Relaxed surfaces of Zn2BeSi3As6 (Pna21)

Miller indices refer to the conventional cell with roughly a = 19.9 Å, b = 7.8 Å, c = 6.4 Å. A slab's termination, or an adsorbate's site, needn't be the most stable one. Unless it was free, the lattice is the bulk crystal's, which may come from another functional.

A (010) slab (48 As, 8 Be, 24 Si and 16 Zn atoms), relaxed in r2SCAN:
96
Lattice="6.3755 0 0 0 19.9834 0 0 0 27.6586" pbc="T T F"
As 0.627 9.478 6.507
As 0.916 2.824 6.787
As 0.633 16.27 6.876
As 4.07 0.628 7.043
As 4.063 7.043 6.953
As 4.068 13.736 6.988
Zn 2.843 9.129 7.325
Zn 2.906 15.832 7.443
Si 6.22 7.65 7.525
Si 6.304 0.979 7.573
Be 2.944 2.5 7.56
Si 6.235 14.286 7.564
Zn 0.023 3.899 8.836
Zn 0.025 10.365 8.796
As 0.868 12.687 8.882
Be 0.024 17.199 8.918
As 0.87 19.314 8.898
As 3.939 3.912 8.991
Si 3.241 6.189 8.987
As 3.948 10.557 8.96
Si 3.241 12.817 8.984
As 4.118 17.28 8.982
Si 3.25 19.5 8.953
As 0.843 6.217 9.079
As 0.842 16.214 10.828
Zn 0.036 0.542 10.91
As 3.972 0.584 10.913
As 0.85 2.842 10.926
As 4.124 7.24 10.921
As 0.836 9.331 10.917
Si 3.226 9.438 10.907
Zn 0.028 13.886 10.907
Si 3.229 16.153 10.887
Si 3.215 2.8 10.959
Be 0.039 7.204 10.991
As 3.949 13.885 10.982
Zn 3.204 6.014 12.84
As 0.757 6.052 12.841
Si 0.031 10.494 12.81
As 4.027 10.612 12.78
Be 3.22 12.722 12.821
Si 0.027 17.136 12.849
As 4.042 17.141 12.841
Si 0.038 3.797 12.901
As 0.934 12.691 12.852
As 0.778 19.362 12.92
Zn 3.211 19.418 12.911
As 4.034 3.724 12.96
As 0.778 9.37 14.739
Zn 3.211 9.427 14.747
As 4.034 13.716 14.699
Si 0.031 0.502 14.849
As 0.934 2.699 14.806
Be 3.22 2.73 14.838
Si 0.027 7.144 14.809
As 4.042 7.149 14.817
Si 0.038 13.789 14.758
As 0.757 16.044 14.817
Zn 3.204 16.005 14.818
As 4.027 0.621 14.879
As 3.949 3.893 16.677
Zn 0.036 10.534 16.749
As 3.972 10.576 16.746
As 0.85 12.834 16.733
Si 3.215 12.792 16.7
Be 0.039 17.196 16.667
As 4.124 17.232 16.737
As 0.836 19.323 16.741
Zn 0.028 3.895 16.752
As 0.842 6.223 16.831
Si 3.229 6.161 16.772
Si 3.226 19.43 16.752
As 0.843 16.209 18.58
As 3.948 0.566 18.699
Si 3.241 2.825 18.675
Be 0.024 7.208 18.741
As 4.118 7.288 18.677
Si 3.25 9.508 18.706
As 3.939 13.903 18.668
Si 3.241 16.181 18.671
As 0.868 2.696 18.777
As 0.87 9.323 18.761
Zn 0.023 13.89 18.823
Zn 0.025 0.373 18.863
Si 6.235 4.295 20.095
Si 6.304 10.97 20.086
Be 2.944 12.492 20.099
Si 6.22 17.642 20.133
Zn 2.906 5.84 20.216
Zn 2.843 19.121 20.333
As 4.07 10.62 20.615
As 4.068 3.745 20.67
As 4.063 17.035 20.706
As 0.633 6.278 20.782
As 0.916 12.816 20.872
As 0.627 19.47 21.151

A (010) slab (48 As, 8 Be, 24 Si and 16 Zn atoms), relaxed in r2SCAN:
96
Lattice="6.3755 0 0 0 19.9834 0 0 0 27.642" pbc="T T F"
As 3.995 10.562 6.697
As 4.012 16.946 6.681
As 4.019 3.465 6.949
As 0.684 19.422 6.894
As 0.687 6.027 6.955
As 0.935 12.778 7.044
Zn 3.021 5.569 7.447
Zn 3.044 19.025 7.404
Si 6.076 10.862 7.465
Si 6.033 17.426 7.496
Si 6.093 4.014 7.579
Be 3.084 12.349 7.571
As 0.812 9.369 8.818
Zn 3.269 9.533 8.795
Si 0.041 0.452 8.934
As 0.978 2.637 8.927
Si 0.008 7.149 8.923
As 4.015 7.2 8.934
Zn 3.261 16.107 8.873
As 4.024 0.581 9.016
Be 3.287 2.722 8.966
Si 0.043 13.836 8.965
As 4.024 13.775 8.989
As 0.776 16.099 9.055
As 3.95 3.913 10.844
Zn 0.03 3.962 10.866
Si 3.226 6.187 10.905
Zn 0.043 10.548 10.897
As 3.967 10.584 10.93
As 0.854 12.835 10.925
Be 0.033 17.241 10.946
As 4.117 17.224 10.935
As 0.843 19.335 10.859
Si 3.228 19.425 10.922
As 0.839 6.266 10.958
Si 3.221 12.815 10.985
Zn 0.016 0.543 12.808
As 3.96 0.598 12.819
As 0.854 2.82 12.849
Si 3.219 2.821 12.818
Be 0.03 7.253 12.843
As 4.121 7.262 12.814
Si 3.225 16.141 12.848
As 0.845 16.235 12.813
As 0.842 9.366 12.887
Si 3.228 9.458 12.853
Zn 0.016 13.943 12.91
As 3.947 13.892 12.959
Zn 3.204 6.04 14.732
As 0.759 6.092 14.683
As 4.032 3.748 14.829
Si 0.037 3.842 14.794
Si 0.04 10.525 14.789
As 4.03 10.617 14.755
As 0.933 12.722 14.828
Be 3.218 12.731 14.799
Si 0.031 17.162 14.824
As 4.042 17.163 14.793
As 0.773 19.385 14.823
Zn 3.204 19.441 14.834
Si 0.04 0.559 16.72
Be 3.22 2.742 16.696
As 0.929 2.76 16.707
As 4.042 7.149 16.717
Si 0.034 7.169 16.657
As 0.779 9.399 16.712
Zn 3.23 9.436 16.745
As 4.027 13.717 16.684
Si 0.038 13.797 16.737
As 4.031 0.648 16.783
Zn 3.218 16.022 16.776
As 0.762 16.071 16.798
As 3.964 3.884 18.587
As 0.836 19.402 18.626
Si 3.231 6.147 18.677
As 0.836 6.208 18.653
As 0.827 12.784 18.708
Si 3.196 12.835 18.719
Be 0.1 17.261 18.676
As 4.166 17.347 18.715
Si 3.228 19.532 18.708
Zn 0.073 3.876 18.769
Zn 0.081 10.451 18.847
As 4 10.615 18.824
Si 2.845 2.557 20.146
Be 6.272 7.634 20.071
Si 2.905 15.969 20.063
Zn 6.232 0.958 20.238
Si 2.888 9.121 20.177
Zn 6.208 14.415 20.195
As 4.122 7.206 20.598
As 3.872 0.561 20.748
As 3.875 13.957 20.687
As 0.831 16.518 20.694
As 0.807 9.422 20.945
As 0.824 3.037 20.961

A (100) slab (24 As, 4 Be, 12 Si and 8 Zn atoms), relaxed in r2SCAN:
48
Lattice="6.3755 0 0 0 7.7668 0 0 0 31.8665" pbc="T T F"
As 3.697 0.885 6.753
As 4.02 4.904 7.165
Zn 5.945 0.846 7.412
Si 6.189 4.805 7.758
As 0.902 2.826 7.956
Si 3.294 2.783 8.04
Be 3.289 6.908 8.171
As 0.955 6.771 8.253
Zn 0.005 2.901 10.317
As 3.944 2.899 10.312
As 4.021 6.864 10.325
Si 0.024 6.848 10.463
Si 3.24 0.995 11.474
As 0.776 4.903 11.519
Zn 3.214 4.892 11.49
As 0.848 0.978 11.577
Be 0.028 0.983 13.689
As 4.119 1.006 13.682
Si 0.026 4.87 13.741
As 4.04 4.846 13.775
As 0.848 2.869 14.686
Si 3.23 2.902 14.783
As 0.756 6.858 14.821
Zn 3.205 6.84 14.888
Zn 0.017 2.957 16.979
As 3.944 2.975 17.046
Si 0.043 6.785 17.083
As 4.036 6.752 17.181
As 0.852 0.963 18.092
Si 3.214 0.987 18.125
As 0.932 4.89 18.185
Be 3.216 4.866 18.177
As 3.964 1.019 20.348
As 4.035 4.861 20.29
Zn 0.026 1.009 20.377
Si 0.052 4.878 20.393
Si 3.212 2.964 21.403
As 0.834 2.98 21.541
Zn 3.193 6.785 21.549
As 0.757 6.782 21.554
As 4.143 2.888 23.614
Be 0.102 3.025 23.695
Si 0.106 6.666 23.827
As 4.09 6.71 23.911
Si 3.001 0.922 24.108
Zn 2.757 4.73 24.454
As 0.833 1.02 24.702
As 0.509 4.768 25.114

A (320) slab (96 As, 16 Be, 48 Si and 32 Zn atoms), relaxed in r2SCAN:
192
Lattice="6.3755 0 0 0 46.2629 0 0 0 25.3902" pbc="T T F"
As 0.556 3.564 6.596
As 0.764 7.641 6.636
As 0.813 11.631 6.888
As 0.584 15.389 6.878
As 0.852 19.13 6.876
As 0.771 38.232 6.911
As 0.833 42.371 6.911
As 0.753 23.275 7.006
As 0.551 34.576 6.981
As 0.609 46.096 6.961
As 0.862 30.747 7.124
As 0.81 26.892 7.162
Zn 2.765 3.787 7.377
Si 2.776 7.681 7.518
Zn 2.888 15.463 7.484
Si 2.953 11.51 7.618
Zn 2.814 34.574 7.619
Si 2.843 38.349 7.64
Zn 2.908 46.082 7.587
Be 2.859 19.296 7.65
Si 2.842 23.15 7.673
Si 2.951 42.244 7.695
Si 2.993 26.902 7.778
Be 2.953 30.728 7.81
Zn 0.175 5.575 7.931
As 4.076 40.288 8.031
Si 0.084 1.863 8.107
As 4.006 5.778 8.072
Zn 0.156 9.547 8.056
As 4.094 13.431 8.051
Si 0.108 17.344 8.149
Zn 0.135 21.121 8.053
Zn 0.207 40.288 8.112
As 4.051 1.846 8.18
As 4.012 9.554 8.226
Si 0.112 13.486 8.181
As 4.047 17.457 8.197
As 3.982 21.178 8.212
As 4.186 24.986 8.215
As 4.099 28.871 8.158
Be 0.134 36.441 8.204
Be 0.141 25.029 8.299
Si 0.132 28.854 8.306
Si 0.095 32.699 8.271
As 4.146 36.522 8.302
Si 0.125 44.196 8.26
As 4.044 32.576 8.364
As 4.087 44.124 8.394
Si 3.231 5.716 10.33
Si 3.215 1.922 10.381
As 0.835 2.012 10.37
As 0.84 5.662 10.357
As 0.946 9.533 10.405
Zn 3.217 13.411 10.423
As 0.825 17.169 10.408
Si 3.2 17.313 10.408
As 0.842 21.193 10.442
As 0.845 36.596 10.397
Be 3.231 9.522 10.457
As 0.768 13.466 10.468
Si 3.204 21.154 10.486
As 0.775 24.953 10.51
Zn 3.212 28.862 10.539
As 0.836 32.727 10.51
Si 3.226 36.543 10.516
As 0.805 40.378 10.502
Zn 3.254 40.407 10.478
As 0.955 44.208 10.479
Be 3.238 44.274 10.542
Zn 3.221 24.909 10.595
As 0.783 28.795 10.562
Si 3.191 32.763 10.568
As 4.134 3.827 11.442
As 4.045 7.657 11.395
Zn 0.038 0.001 11.476
Be 0.046 3.839 11.453
Si 0.052 7.596 11.456
Si 0.06 11.444 11.49
As 4.051 11.363 11.495
Be 0.041 15.384 11.506
As 4.13 15.415 11.506
Zn 0.033 19.18 11.524
As 3.971 19.215 11.543
As 3.963 46.214 11.501
Si 0.06 38.438 11.623
As 4.065 38.433 11.62
Si 0.074 42.324 11.597
As 4.064 42.438 11.573
Si 0.06 23.012 11.678
Si 0.054 26.874 11.681
As 4.064 26.898 11.7
Zn 0.035 30.809 11.706
As 3.977 30.858 11.699
Zn 0.029 34.687 11.67
As 3.956 34.663 11.75
As 4.051 22.955 11.758
As 0.768 3.776 13.64
As 0.863 15.484 13.632
Zn 3.216 3.752 13.72
As 0.789 7.581 13.691
Zn 3.223 7.631 13.685
As 0.876 11.542 13.69
Si 3.242 11.565 13.709
Si 3.248 15.427 13.713
As 0.877 0.006 13.77
Si 3.248 0.002 13.767
As 0.783 19.225 13.847
As 0.876 42.264 13.817
Si 3.262 42.378 13.793
Zn 3.221 19.259 13.866
As 0.943 23.025 13.884
Be 3.229 23.056 13.884
Si 3.247 26.996 13.9
As 0.863 27.076 13.895
Si 3.24 30.844 13.934
As 0.946 34.612 13.948
Be 3.234 34.6 13.937
Zn 3.226 38.439 13.914
As 0.775 38.488 13.889
As 0.858 30.783 13.995
Si 0.004 5.676 14.822
As 3.97 9.644 14.828
Zn 0.034 13.53 14.795
Be 0.05 40.428 14.848
Si 0.038 1.896 14.874
As 4.024 5.713 14.88
Zn 0.024 9.577 14.851
As 3.963 13.486 14.88
As 4.03 17.246 14.948
Si 0.017 17.285 14.904
As 3.956 24.973 14.922
Be 0.043 28.918 14.933
As 4.143 40.494 14.911
Zn 0.066 44.295 14.912
As 3.992 44.324 14.888
As 4.033 1.843 14.994
Si 0.012 21.126 14.982
As 4.013 21.27 14.982
Zn 0.029 25.029 14.967
As 4.134 28.906 14.985
As 4.028 32.778 15.033
As 4.023 36.428 15.021
Si 0.028 36.517 15.009
Si 0.043 32.723 15.06
As 0.857 5.863 17.026
As 0.899 40.578 16.996
As 0.958 1.917 17.089
Si 3.283 5.74 17.119
Si 3.32 9.585 17.085
Be 3.329 13.41 17.091
Si 3.312 40.506 17.13
Be 3.321 1.999 17.187
As 0.911 9.568 17.232
As 0.998 13.453 17.175
As 0.795 17.261 17.179
As 0.859 20.983 17.194
Si 3.296 21.096 17.241
Si 3.3 24.954 17.21
As 0.824 28.885 17.164
As 0.863 36.594 17.21
Zn 3.323 17.318 17.338
As 0.906 25.008 17.339
Zn 3.344 28.892 17.334
As 0.818 32.662 17.319
Si 3.272 36.576 17.283
Zn 3.395 44.414 17.279
As 0.888 44.414 17.359
Zn 3.363 32.864 17.46
Be 6.141 7.712 17.581
Si 6.181 11.537 17.612
Si 6.03 15.29 17.717
Be 6.047 19.143 17.74
Si 6.138 42.458 17.695
Si 6.03 0.09 17.751
Zn 6.002 3.866 17.771
Si 6.141 26.929 17.772
Zn 6.095 38.62 17.804
Zn 6.076 22.976 17.906
Si 5.964 30.759 17.872
Zn 5.953 34.653 18.014
As 3.998 11.547 18.229
As 4.05 7.692 18.267
As 3.739 3.864 18.409
As 3.941 15.164 18.384
As 3.797 38.606 18.429
As 3.959 0.207 18.48
As 4.04 19.309 18.514
As 3.771 23.05 18.513
As 4 26.808 18.503
As 4.021 42.332 18.479
As 3.952 30.798 18.754
As 3.744 34.875 18.794

A (310) slab (72 As, 12 Be, 36 Si and 24 Zn atoms), relaxed in r2SCAN with the first 61 atoms held:
144
Lattice="6.3755 0 0 0 30.696 0 0 0 29.5311" pbc="T T F"
As 3.913 17.19 11.222
As 0.742 11.249 12.049
Zn 3.177 11.279 12.026
As 0.9 1.04 12.074
Be 3.188 1.07 12.088
Zn 3.176 21.499 12.128
As 0.726 21.555 12.097
As 3.913 3.245 12.425
Zn 6.363 3.301 12.394
Be 0.001 23.731 12.434
As 4.087 23.761 12.449
Zn 6.365 13.521 12.496
As 3.93 13.551 12.474
As 0.726 7.611 13.301
As 0.9 17.873 13.348
Be 3.188 17.854 13.32
Zn 3.177 28.151 13.333
Zn 3.176 7.588 13.361
As 0.742 28.134 13.366
As 3.995 30.414 13.712
As 4.01 9.832 13.791
Si 6.373 9.825 13.753
As 4.004 19.938 13.814
Si 0.01 20.028 13.762
Si 0.002 30.32 13.757
As 0.816 24.536 14.418
Si 3.186 4.03 14.545
As 0.822 4.068 14.546
Si 3.198 24.499 14.515
Si 3.189 14.271 14.575
As 0.807 14.24 14.675
As 3.995 16.456 14.904
Si 0.002 16.425 15.004
As 4.01 26.628 15.032
Si 6.373 26.666 15.034
Si 0.01 6.197 15.063
As 4.004 6.16 15.16
Si 3.189 0.376 15.821
Si 3.198 10.668 15.816
As 0.816 10.758 15.765
As 0.822 20.864 15.788
Si 3.186 20.871 15.826
As 0.807 0.282 15.867
Zn 6.365 2.545 16.245
As 3.93 2.562 16.212
As 4.087 12.823 16.23
Zn 6.363 23.108 16.218
Be 0.001 12.842 16.258
As 3.913 23.085 16.278
As 0.9 6.935 17.13
Be 3.188 6.965 17.145
As 0.742 17.145 17.105
Zn 3.177 17.175 17.083
Zn 3.176 27.395 17.185
As 0.726 27.451 17.153
As 3.913 9.141 17.482
Zn 6.363 9.197 17.45
As 3.93 19.447 17.53
Be 0.001 29.626 17.49
As 4.087 29.656 17.505
Zn 6.365 19.417 17.552
As 0.598 5.126 6.674
As 0.881 25.745 6.91
As 3.843 7.894 7.186
As 3.774 28.267 7.229
Zn 2.799 5.75 7.35
Be 2.916 26.271 7.569
Zn 6.078 7.122 7.667
Zn 6.049 27.675 7.668
As 0.543 22.207 8.074
As 0.607 1.719 8.16
As 0.914 11.878 8.252
Si 0.052 3.984 8.617
Zn 2.841 22.52 8.621
Si 0.076 24.466 8.646
As 4.017 24.597 8.639
As 4.007 4.008 8.674
As 4.047 14.098 8.731
Zn 2.912 1.873 8.772
Be 3.037 12.106 8.909
Si 6.252 13.652 9.243
As 0.757 18.69 9.26
Si 3.235 8.269 9.371
Si 3.191 28.82 9.383
As 0.809 28.915 9.449
As 0.825 8.272 9.567
Si 0.026 10.434 9.948
As 4.029 10.452 9.889
As 4.042 20.791 9.858
Si 0.063 20.855 9.918
Si 0.011 0.357 9.977
Si 2.905 18.839 9.978
As 4.009 0.23 10.144
Si 3.189 4.776 10.745
As 0.797 4.86 10.718
As 0.84 15.079 10.724
Si 3.198 14.964 10.754
As 0.79 25.066 10.832
Si 3.17 25.217 10.77
Zn 6.354 17.342 11.131
Zn 6.364 27.374 11.147
As 4.079 6.932 11.175
Be 6.372 6.932 11.201
As 3.916 27.397 11.163
As 0.742 13.527 18.316
As 0.728 3.307 18.424
Zn 3.175 3.341 18.42
Zn 3.176 13.345 18.438
Be 3.206 23.691 18.374
As 0.937 23.812 18.377
Si 6.362 5.497 18.814
As 3.979 5.64 18.762
As 4.007 15.621 18.839
Si 6.361 15.729 18.824
As 4.046 25.737 18.857
Si 0.042 25.961 18.85
As 0.832 30.503 19.435
Si 6.111 11.873 19.579
Si 3.249 20.243 19.632
Si 3.201 30.43 19.565
Si 3.263 9.846 19.654
As 0.866 9.925 19.731
Si 6.187 22.258 19.651
As 0.858 20.206 19.784
As 3.956 22.441 20.124
As 4.002 1.827 20.176
Si 0.008 1.926 20.217
As 3.964 12.013 20.31
Si 2.984 17.059 20.275
Si 3.023 27.098 20.382
Be 6.146 18.526 20.673
Zn 6.195 28.806 20.752
Si 3.261 6.243 20.943
As 0.803 16.56 20.88
As 0.829 6.106 20.951
Zn 6.031 8.189 20.955
As 0.851 26.607 20.955
As 4.041 18.804 21.333
As 3.864 28.978 21.37
As 3.734 8.504 21.51
Zn 2.82 3.067 21.965
Be 6.084 4.449 22.032
As 0.561 2.434 22.386
As 4.062 4.979 22.697

A (310) slab (72 As, 12 Be, 36 Si and 24 Zn atoms), relaxed in r2SCAN with the first 61 atoms held:
144
Lattice="6.3755 0 0 0 30.696 0 0 0 29.5311" pbc="T T F"
As 3.913 17.19 11.222
As 0.742 11.249 12.049
Zn 3.177 11.279 12.026
As 0.9 1.04 12.074
Be 3.188 1.07 12.088
Zn 3.176 21.499 12.128
As 0.726 21.555 12.097
As 3.913 3.245 12.425
Zn 6.363 3.301 12.394
Be 0.001 23.731 12.434
As 4.087 23.761 12.449
Zn 6.365 13.521 12.496
As 3.93 13.551 12.474
As 0.726 7.611 13.301
As 0.9 17.873 13.348
Be 3.188 17.854 13.32
Zn 3.177 28.151 13.333
Zn 3.176 7.588 13.361
As 0.742 28.134 13.366
As 3.995 30.414 13.712
As 4.01 9.832 13.791
Si 6.373 9.825 13.753
As 4.004 19.938 13.814
Si 0.01 20.028 13.762
Si 0.002 30.32 13.757
As 0.816 24.536 14.418
Si 3.186 4.03 14.545
As 0.822 4.068 14.546
Si 3.198 24.499 14.515
Si 3.189 14.271 14.575
As 0.807 14.24 14.675
As 3.995 16.456 14.904
Si 0.002 16.425 15.004
As 4.01 26.628 15.032
Si 6.373 26.666 15.034
Si 0.01 6.197 15.063
As 4.004 6.16 15.16
Si 3.189 0.376 15.821
Si 3.198 10.668 15.816
As 0.816 10.758 15.765
As 0.822 20.864 15.788
Si 3.186 20.871 15.826
As 0.807 0.282 15.867
Zn 6.365 2.545 16.245
As 3.93 2.562 16.212
As 4.087 12.823 16.23
Zn 6.363 23.108 16.218
Be 0.001 12.842 16.258
As 3.913 23.085 16.278
As 0.9 6.935 17.13
Be 3.188 6.965 17.145
As 0.742 17.145 17.105
Zn 3.177 17.175 17.083
Zn 3.176 27.395 17.185
As 0.726 27.451 17.153
As 3.913 9.141 17.482
Zn 6.363 9.197 17.45
As 3.93 19.447 17.53
Be 0.001 29.626 17.49
As 4.087 29.656 17.505
Zn 6.365 19.417 17.552
As 0.593 5.135 6.681
As 0.883 25.75 6.914
As 3.818 7.904 7.183
As 3.771 28.272 7.228
Zn 2.798 5.744 7.356
Be 2.919 26.272 7.57
Zn 6.049 7.126 7.66
Zn 6.044 27.677 7.665
As 0.542 22.209 8.073
As 0.603 1.722 8.157
As 0.912 11.876 8.254
Si 0.047 3.985 8.62
Zn 2.84 22.521 8.619
Si 0.075 24.467 8.648
As 4.017 24.598 8.64
As 4.007 4.009 8.676
As 4.046 14.098 8.731
Zn 2.907 1.873 8.768
Be 3.034 12.108 8.911
Si 6.252 13.654 9.24
As 0.756 18.69 9.26
Si 3.223 8.269 9.372
Si 3.187 28.821 9.385
As 0.806 28.916 9.45
As 0.813 8.271 9.565
Si 0.02 10.434 9.949
As 4.023 10.452 9.889
As 4.042 20.792 9.857
Si 0.064 20.856 9.918
Si 0.009 0.361 9.976
Si 2.905 18.839 9.975
As 4.007 0.235 10.141
Si 3.184 4.776 10.746
As 0.796 4.861 10.721
As 0.839 15.079 10.726
Si 3.197 14.964 10.754
As 0.788 25.068 10.833
Si 3.17 25.217 10.771
Zn 6.354 17.342 11.131
Zn 6.363 27.375 11.147
As 4.075 6.932 11.174
Be 6.367 6.931 11.2
As 3.916 27.397 11.162
As 0.742 13.526 18.317
As 0.729 3.307 18.425
Zn 3.177 3.34 18.419
Zn 3.176 13.346 18.437
Be 3.202 23.692 18.375
As 0.934 23.803 18.373
Si 6.362 5.497 18.814
As 3.978 5.639 18.762
As 4.01 15.621 18.843
Si 6.365 15.729 18.824
Si 0.048 25.953 18.847
As 4.05 25.735 18.853
As 0.832 30.501 19.437
Si 6.111 11.875 19.584
Si 3.24 20.247 19.632
Si 3.202 30.426 19.566
Si 3.263 9.847 19.654
As 0.866 9.926 19.731
Si 6.202 22.287 19.726
As 0.851 20.211 19.771
As 3.945 22.441 20.125
As 4.003 1.826 20.173
Si 0.011 1.925 20.217
As 3.962 12.015 20.311
Si 2.995 17.059 20.284
Si 3.025 27.094 20.378
Be 6.154 18.534 20.676
Zn 6.197 28.8 20.752
Si 3.262 6.245 20.942
As 0.81 16.567 20.875
As 0.83 6.109 20.951
Zn 6.032 8.192 20.958
As 0.854 26.604 20.953
As 4.047 18.808 21.332
As 3.866 28.974 21.366
As 3.734 8.505 21.511
Zn 2.827 3.065 21.962
Be 6.09 4.449 22.032
As 0.566 2.436 22.386
As 4.065 4.978 22.694

A (210) slab (48 As, 8 Be, 24 Si and 16 Zn atoms), relaxed in r2SCAN with the first 39 atoms held:
96
Lattice="6.3755 0 0 0 25.3106 0 0 0 26.5299" pbc="T T F"
Si 0.01 6.018 10.93
As 4.004 5.962 11.017
Zn 3.176 21.597 11.111
As 0.726 21.659 11.091
As 3.93 2.226 11.329
Zn 6.365 2.203 11.358
As 0.9 17.801 11.582
Be 3.188 17.788 11.551
Be 0.001 23.723 11.856
As 4.087 23.75 11.876
Si 3.189 14.026 12.064
As 0.807 13.976 12.156
Si 0.01 19.83 12.418
As 0.816 10.346 12.528
As 4.004 19.731 12.45
Si 3.198 10.247 12.56
As 3.995 16.101 12.823
Si 0.002 16.051 12.915
As 0.9 6.328 13.102
Be 3.188 6.354 13.123
Be 0.001 12.289 13.428
As 4.087 12.276 13.397
As 0.742 2.54 13.649
Zn 3.177 2.564 13.62
As 3.913 8.419 13.887
Zn 6.363 8.48 13.868
As 0.816 24.115 13.961
Si 3.198 24.06 14.049
As 3.995 4.705 14.443
Si 0.002 4.604 14.469
As 0.822 20.244 14.569
Si 3.186 20.243 14.608
As 4.01 0.732 14.98
Si 6.373 0.769 14.99
As 0.742 16.337 15.117
Zn 3.177 16.371 15.101
Zn 6.363 22.357 15.439
As 3.913 22.323 15.494
As 0.726 12.521 15.617
As 0.889 1.474 6.866
As 0.55 23.063 7.287
Be 2.932 1.855 7.602
As 3.769 3.891 7.664
As 0.773 19.356 7.792
Zn 2.851 23.25 7.876
Zn 6.037 3.201 7.979
As 0.722 15.382 8.154
Si 0.076 25.164 8.293
As 4.018 25.298 8.296
Si 2.907 19.372 8.546
As 0.529 11.42 8.627
As 4.051 21.319 8.747
Si 0.07 21.363 8.825
Si 2.732 15.562 9.013
Zn 0.117 17.482 9.247
As 0.596 7.745 9.419
Zn 2.737 11.705 9.376
As 3.98 17.512 9.393
Zn 0.15 13.536 9.746
As 3.975 13.772 9.837
Si 3.209 3.993 9.896
As 0.819 4.045 9.986
Zn 2.905 7.81 9.993
Si 0.06 9.874 10.3
As 4.033 9.905 10.396
Si 3.172 0.177 10.508
As 0.792 0.028 10.551
Zn 3.165 12.322 15.653
As 3.933 18.517 16.002
Zn 6.372 18.482 16.015
Si 3.255 8.662 16.154
As 0.859 8.731 16.256
Si 6.099 10.663 16.541
As 4.013 14.477 16.524
Si 6.373 14.6 16.518
As 0.838 4.749 16.687
Si 3.273 4.857 16.699
Zn 6.034 6.801 17.112
As 0.779 1.095 17.236
Zn 3.311 1.173 17.317
As 3.939 10.65 17.252
Be 6.016 3.031 17.498
As 3.731 6.962 17.706
Be 3.294 22.61 17.68
As 0.973 22.666 17.774
Si 6.003 24.561 18.062
As 4.009 3.293 18.245
Si 3.021 15.605 18.221
Si 3.261 18.914 18.21
As 0.868 18.851 18.367
Si 6.144 20.866 18.496
As 0.823 15.066 18.685
As 3.903 24.518 18.714
Be 6.152 17.024 18.868
As 3.956 20.971 19.126
As 4.05 17.144 19.582

A (110) slab (48 As, 8 Be, 24 Si and 16 Zn atoms), relaxed in r2SCAN:
96
Lattice="6.3755 0 0 0 21.4397 0 0 0 28.6446" pbc="T T F"
As 0.927 10.91 7.028
As 0.561 14.745 7.409
As 3.996 8.713 7.483
Be 3.069 10.695 7.655
As 0.768 18.336 7.916
Zn 2.821 14.597 8.035
Si 6.084 9.27 8.084
As 4.051 12.529 8.445
Si 0.092 12.695 8.39
As 0.83 0.942 8.608
Si 2.834 18.308 8.674
Be 0.136 16.368 8.919
As 4.15 16.415 9.024
As 0.609 4.581 9.248
Si 2.945 0.684 9.369
As 4.077 20.151 9.373
Zn 0.207 20.135 9.466
Zn 3.246 8.501 9.789
Zn 2.91 4.467 9.872
As 0.796 8.319 9.885
Si 0.115 2.504 10.242
As 4.082 2.419 10.374
As 0.84 12.299 10.596
Si 3.2 12.317 10.643
Si 0.007 6.285 10.78
As 4.011 6.379 10.796
As 0.844 16.144 11.102
Si 3.224 16.066 11.207
Zn 0.037 10.171 11.395
As 3.961 10.227 11.408
As 0.804 19.848 11.838
Zn 3.253 19.884 11.81
Zn 0.026 14.049 12.041
As 3.954 14.018 12.12
As 0.952 2.191 12.436
Be 3.236 2.245 12.518
Si 0.058 17.749 12.621
As 4.063 17.75 12.61
Si 3.212 6.136 12.996
As 0.829 6.21 13.004
Si 0.072 0.149 13.232
As 4.062 0.264 13.232
Si 3.214 9.884 13.604
As 0.832 9.799 13.678
Zn 0.029 4.041 13.774
As 3.955 4.006 13.775
Be 3.207 13.618 14.248
As 0.927 13.612 14.278
Be 0.02 7.822 14.396
As 4.114 7.828 14.367
As 0.767 17.434 14.87
Zn 3.217 17.398 14.871
Si 0.027 11.556 15.041
As 4.02 11.641 14.967
As 0.874 21.175 15.413
Si 3.259 21.291 15.412
As 4.016 15.23 15.641
Si 0.024 15.303 15.649
As 0.876 3.69 16.034
Si 3.246 3.69 16.024
Be 0.048 19.195 16.126
As 4.139 19.249 16.208
As 0.766 7.422 16.524
Zn 3.213 7.391 16.604
Zn 0.065 1.555 16.834
As 3.991 1.592 16.807
As 0.774 11.213 17.236
Zn 3.224 11.269 17.25
Si 0.036 5.374 17.437
As 4.031 5.296 17.543
As 0.823 15.061 17.848
Si 3.195 15.155 17.865
Si 0.012 9.123 18.002
As 4.027 9.141 18.049
As 0.894 19.02 18.271
Si 3.303 18.936 18.403
As 3.984 13.121 18.759
Zn 6.098 16.972 18.773
Zn 0.059 12.939 18.855
Zn 3.394 1.305 19.179
As 0.889 1.289 19.272
Si 6.133 20.756 19.275
As 3.796 16.859 19.397
As 0.962 5.025 19.621
Be 3.324 5.072 19.726
Si 6.021 3.131 19.971
As 4.018 20.498 20.037
As 0.863 8.911 20.2
Si 3.28 8.745 20.255
Zn 6.008 6.843 20.609
Si 2.896 12.169 20.561
As 3.956 3.104 20.729
Be 6.256 10.745 20.989
As 3.749 6.695 21.236
As 0.808 12.726 21.162
As 4.114 10.53 21.617
